Relaxed point defects in OsRu3Si4 (Im-3m)

Each is one defect in a periodic cell, named by the atoms that it adds and removes. Nearby atoms may have rearranged, and its site needn't be the most stable one. Unless it was free, the lattice is the bulk crystal's, which may come from another functional.

One interstitial H atom (HOs4Ru12Si16), relaxed in r2SCAN with the lattice free:
33
Lattice="-5.8582 -5.8544 0.002 0 5.8524 5.8533 -5.8582 5.8544 -0.002" pbc="T T T"
Ru -8.776 -0.012 0.006
Ru -2.937 -0.012 0.006
Ru -5.857 -2.893 0.059
Si -7.324 1.469 1.449
Si -4.39 1.469 1.449
Si -7.319 4.395 1.443
Si -4.395 4.395 1.443
Si -7.318 -1.459 1.474
Si -4.396 -1.459 1.474
Si -10.248 1.468 1.468
Si -1.466 1.468 1.468
Ru -5.857 -2.911 2.937
Ru -5.857 0.027 2.917
Os -8.777 2.921 2.924
Os -2.937 2.921 2.924
Ru -5.857 2.965 2.851
Ru -8.777 5.842 2.912
Ru -2.937 5.842 2.912
Ru -5.857 5.869 2.921
Si -7.453 1.374 4.391
Si -4.261 1.374 4.391
H -5.857 2.303 4.378
Si -10.256 4.386 4.385
Si -7.341 4.424 4.384
Si -4.373 4.424 4.384
Si -1.457 4.386 4.385
Si -7.305 7.329 4.383
Si -4.409 7.329 4.383
Os -5.857 5.867 5.845
Ru -5.857 8.797 5.829
Os -5.857 0.025 5.852
Ru -8.777 2.921 5.851
Ru -2.937 2.921 5.851
